Relaxed point defects in C6H5O3N (P21)

Each is one defect in a periodic cell, named by the atoms that it adds and removes. Nearby atoms may have rearranged, and its site needn't be the most stable one. Unless it was free, the lattice is the bulk crystal's, which may come from another functional.

F in place of one O atom (C48FH40N8O23, charge +1), loosely relaxed in r2SCAN+rVV10:
120
Lattice="7.2809 -6.8184 -0.1032 7.2809 6.8184 -0.1032 -1.1006 0 11.0365" pbc="T T T"
F 7.331 -0.484 0.27
O 10.934 -0.135 0.269
O 0.164 -0.129 0.443
H 6.518 -2.697 0.547
H 10.171 -2.447 0.523
O 3.968 -0.142 0.451
H 2.965 -2.344 0.624
H 6.545 4.488 0.561
H 9.138 2.683 1.348
H 9.101 -4.26 1.406
H 5.403 2.674 1.404
C 7.12 -6.791 1.537
H 5.306 -4.378 1.477
N 6.099 -2.481 1.542
N 9.786 -2.315 1.5
C 10.665 -0.022 1.484
N 6.163 4.594 1.529
N 2.574 -2.214 1.594
C 7.017 -0.231 1.568
C 3.591 0.015 1.634
C 9.219 -3.395 2.042
C 9.237 3.536 2.001
C 5.479 -3.51 2.096
O 7.314 0.832 2.062
C 5.554 3.526 2.052
C 6.348 -1.33 2.219
C 9.99 -1.166 2.175
O 10.906 0.982 2.236
C 6.391 5.729 2.216
O 7.358 -5.781 2.279
C 2.802 -1.08 2.283
O 3.849 1.001 2.401
C 8.783 3.58 3.313
C 5.058 -3.433 3.429
C 8.805 -3.354 3.369
C 5.127 3.572 3.374
C 9.591 -1.089 3.52
H 10.297 0.635 3.529
H 6.726 -6.121 3.582
C 5.95 -1.215 3.56
C 2.356 -1.004 3.615
C 5.977 5.811 3.555
H 6.621 0.544 3.721
H 3.131 0.687 3.68
H 8.275 2.717 3.727
H 8.336 -4.233 3.789
H 4.612 2.712 3.78
H 4.54 -4.283 3.851
C 8.989 -2.207 4.115
C 5.332 4.709 4.131
C 8.972 4.716 4.075
C 5.295 -2.3 4.167
O 9.792 0.031 4.214
O 13.495 0.098 4.156
O 6.185 -0.123 4.29
O 2.592 0.092 4.334
H 8.617 4.76 5.099
H 4.969 -2.233 5.2
H 8.671 -2.169 5.152
H 4.993 4.751 5.161
H 8.413 1.34 5.575
H 12.075 1.341 5.605
H 4.759 1.409 5.678
H 1.115 1.416 5.763
O 7.176 3.516 6.476
O 3.589 -3.302 6.636
O 7.197 -3.254 6.628
C 8.104 1.32 6.614
C 11.753 1.301 6.641
O 3.57 3.56 6.635
C 4.452 1.348 6.716
C 0.801 1.353 6.799
H 5.151 -0.667 7.012
H 8.849 -0.666 6.97
H 12.468 -0.702 6.967
H 1.521 -0.655 7.082
H 10.357 -2.666 7.227
C 7.468 2.429 7.189
C 11.12 2.406 7.229
H 6.691 4.121 7.166
C 7.451 -4.374 7.31
H 3.084 -2.704 7.324
H 6.732 -2.654 7.317
C 3.821 2.445 7.319
C 4.666 0.196 7.449
C 8.353 0.2 7.387
C 11.972 0.161 7.388
C 1.026 0.199 7.524
O 9.73 -2.35 8.548
C 7.125 2.374 8.545
O 6.096 4.468 8.511
O 2.461 -2.375 8.631
C 10.728 2.322 8.573
C 7.065 -4.483 8.654
O 6.125 -2.334 8.694
C 11.561 0.111 8.715
C 8.009 0.177 8.733
C 3.433 2.345 8.664
C 4.255 0.13 8.774
C 0.623 0.124 8.853
N 10.964 1.179 9.248
N 7.422 1.264 9.245
C 6.399 3.477 9.247
N 7.309 -5.638 9.306
C 9.999 -3.365 9.268
N 3.668 1.196 9.325
C 2.736 -3.378 9.368
C 6.366 -3.376 9.374
H 11.699 -0.75 9.353
H 4.369 -0.747 9.394
H 8.225 -0.653 9.391
H 0.765 -0.749 9.475
H 10.583 1.065 10.215
H 7.153 1.305 10.232
H 6.944 -5.782 10.282
H 3.322 1.076 10.305
O 9.709 -3.543 10.473
O 6.136 3.307 10.462
O 9.739 3.292 10.478
O 6.067 -3.584 10.582

F in place of one O atom (C48FH40N8O23, charge -1), loosely relaxed in r2SCAN+rVV10:
120
Lattice="7.2809 -6.8184 -0.1032 7.2809 6.8184 -0.1032 -1.1006 0 11.0365" pbc="T T T"
F 7.452 -0.236 0.265
O 10.918 -0.151 0.294
O 0.145 -0.136 0.41
O 3.746 -0.117 0.415
H 10.09 -2.418 0.546
H 6.536 4.469 0.502
H 6.501 -2.403 0.571
H 2.914 -2.384 0.661
H 5.422 2.635 1.347
H 8.981 -4.225 1.433
H 9.053 2.652 1.407
H 5.422 -4.171 1.526
N 9.723 -2.301 1.519
N 6.132 -2.233 1.52
C 10.654 -0.03 1.515
N 6.15 4.567 1.466
C 7.12 6.811 1.517
N 2.543 -2.259 1.632
C 3.477 0.005 1.632
C 7.102 -0.002 1.613
C 5.563 3.487 1.995
C 9.136 -3.369 2.071
C 5.587 -3.297 2.141
O 7.431 1.107 2.082
C 9.194 3.504 2.052
C 9.953 -1.157 2.201
C 6.432 -1.056 2.199
C 6.384 5.697 2.172
O 7.393 -5.835 2.276
C 2.785 -1.124 2.318
O 10.938 0.97 2.256
O 3.732 1.013 2.372
C 5.148 3.521 3.319
C 8.743 -3.325 3.398
C 8.762 3.555 3.366
H 6.729 -6.161 3.547
C 5.231 -3.239 3.465
C 5.978 5.769 3.512
C 9.595 -1.08 3.557
C 6.03 -0.97 3.566
H 10.354 0.628 3.555
H 6.696 0.801 3.591
C 2.383 -1.041 3.661
H 3.139 0.662 3.678
H 4.66 2.646 3.726
H 8.245 -4.186 3.82
H 8.236 2.705 3.777
H 4.749 -4.095 3.917
O 13.497 0.05 4.124
C 5.345 4.657 4.084
C 9.004 4.685 4.129
C 8.979 -2.185 4.153
C 5.441 -2.041 4.19
O 6.24 0.19 4.233
O 9.861 0.027 4.256
O 2.64 0.06 4.368
H 5.016 4.689 5.117
H 8.683 -2.151 5.193
H 5.12 -1.965 5.222
H 8.671 4.73 5.158
H 8.391 1.243 5.551
H 12.042 1.329 5.619
H 1.156 1.255 5.72
H 4.813 1.317 5.744
O 7.195 3.446 6.431
O 7.253 -3.382 6.527
C 8.097 1.244 6.593
O 3.6 3.487 6.648
O 3.588 -3.317 6.663
C 11.727 1.282 6.656
C 0.837 1.222 6.755
C 4.48 1.276 6.775
H 8.816 -0.751 6.983
H 12.424 -0.73 6.979
H 1.55 -0.778 7.108
H 5.187 -0.732 7.122
H 6.71 4.064 7.117
C 7.493 -4.485 7.234
H 6.772 -2.765 7.218
H 10.372 -2.73 7.231
C 7.478 2.364 7.16
C 11.104 2.388 7.252
H 3.095 -2.717 7.358
C 8.335 0.129 7.387
C 11.937 0.138 7.403
C 3.838 2.38 7.351
C 1.054 0.09 7.519
C 4.687 0.135 7.531
O 6.126 4.443 8.428
O 6.179 -2.402 8.519
O 9.735 -2.392 8.514
C 7.135 2.336 8.518
C 7.104 -4.552 8.581
C 10.708 2.296 8.595
O 2.466 -2.389 8.652
C 7.989 0.128 8.728
C 11.538 0.085 8.732
C 3.427 2.299 8.691
C 0.648 0.056 8.845
C 4.257 0.092 8.85
N 7.415 1.227 9.24
C 6.415 3.451 9.182
N 7.335 -5.689 9.271
C 6.402 -3.422 9.259
C 9.981 -3.404 9.256
N 10.948 1.153 9.276
C 9.982 3.405 9.278
H 11.68 -0.776 9.367
H 8.183 -0.696 9.397
N 3.654 1.16 9.382
H 0.793 -0.794 9.495
H 4.371 -0.773 9.488
H 6.963 -5.803 10.247
H 10.562 1.031 10.243
H 7.132 1.245 10.223
H 3.258 1.032 10.348
O 6.124 3.318 10.394
O 6.078 -3.568 10.456
O 9.656 -3.552 10.456
O 9.645 3.235 10.471

F in place of one O atom (C48FH40N8O23, atomic moments summing to 0.6 μB), loosely relaxed in r2SCAN+rVV10:
120
Lattice="7.2809 -6.8184 -0.1032 7.2809 6.8184 -0.1032 -1.1006 0 11.0365" pbc="T T T"
F 7.387 -0.406 0.225
O 10.954 -0.142 0.274
O 7.41 6.644 0.302
O 3.783 -0.127 0.391
H 10.133 -2.416 0.53
H 6.522 4.442 0.545
H 6.451 -2.532 0.614
H 2.916 -2.373 0.636
H 9.009 -4.216 1.395
H 5.394 2.626 1.404
H 9.09 2.647 1.385
N 9.753 -2.29 1.501
C 10.692 -0.02 1.492
N 6.142 4.553 1.515
C 7.107 6.804 1.505
H 5.3 -4.241 1.604
N 6.088 -2.333 1.568
N 2.538 -2.247 1.606
C 7.066 -0.109 1.557
C 3.483 0.015 1.598
C 9.151 -3.357 2.033
O 7.428 0.994 2.001
C 5.537 3.485 2.042
C 9.208 3.507 2.025
O 7.375 -5.833 2.246
C 5.482 -3.357 2.198
C 6.387 -1.143 2.205
C 9.988 -1.147 2.178
O 10.968 0.972 2.243
C 6.377 5.694 2.191
C 2.775 -1.109 2.285
O 3.739 1.016 2.344
C 8.77 3.56 3.342
C 8.738 -3.305 3.359
C 5.116 3.542 3.366
H 6.72 -6.145 3.543
C 5.111 -3.236 3.514
C 9.597 -1.065 3.524
H 10.361 0.64 3.532
C 5.967 5.786 3.532
C 2.353 -1.021 3.622
C 5.997 -0.999 3.572
H 3.111 0.68 3.645
H 6.719 0.75 3.558
H 8.23 -4.165 3.775
H 4.611 2.681 3.782
H 8.262 2.701 3.761
H 4.596 -4.06 3.988
C 8.957 -2.167 4.108
O 13.492 0.076 4.124
C 5.324 4.685 4.113
C 8.98 4.699 4.092
C 5.367 -2.037 4.216
O 9.847 0.044 4.223
O 6.262 0.162 4.213
O 2.6 0.083 4.327
H 8.635 -2.124 5.143
H 4.99 4.733 5.144
H 8.643 4.747 5.122
H 5.058 -1.935 5.248
H 8.401 1.235 5.606
H 12.089 1.342 5.606
H 1.176 1.347 5.745
H 4.818 1.329 5.714
O 7.196 3.438 6.47
O 3.586 -3.323 6.636
O 7.252 -3.316 6.594
C 8.1 1.237 6.648
C 11.761 1.29 6.639
O 3.608 3.494 6.633
C 4.489 1.281 6.746
C 0.848 1.288 6.778
H 8.813 -0.755 7.037
H 12.48 -0.71 6.965
H 1.563 -0.717 7.083
H 5.196 -0.726 7.076
H 6.707 4.058 7.146
H 10.389 -2.724 7.22
C 7.474 2.362 7.204
C 11.117 2.388 7.229
C 7.494 -4.434 7.275
H 3.081 -2.729 7.326
H 6.763 -2.719 7.291
C 3.849 2.385 7.33
C 8.33 0.126 7.437
C 11.976 0.149 7.386
C 1.059 0.138 7.514
C 4.696 0.138 7.494
O 9.763 -2.391 8.522
O 6.105 4.428 8.469
C 7.088 -4.539 8.615
O 2.447 -2.406 8.625
O 6.15 -2.392 8.607
C 7.116 2.328 8.556
C 10.715 2.291 8.571
C 11.562 0.089 8.712
C 3.441 2.293 8.671
C 0.642 0.07 8.838
C 4.266 0.08 8.814
C 7.972 0.128 8.779
N 10.954 1.15 9.247
C 6.386 3.448 9.229
N 7.32 -5.688 9.278
C 6.37 -3.431 9.318
H 11.704 -0.772 9.348
N 3.664 1.148 9.345
N 7.393 1.224 9.277
C 9.985 3.402 9.258
H 4.38 -0.79 9.444
C 2.727 3.414 9.36
H 0.783 -0.795 9.468
H 8.161 -0.697 9.45
H 10.574 1.029 10.218
H 6.941 -5.826 10.25
H 3.278 1.017 10.317
H 7.101 1.251 10.259
O 6.096 3.301 10.437
O 6.032 -3.623 10.505
O 9.697 -3.561 10.457
O 9.668 3.242 10.456
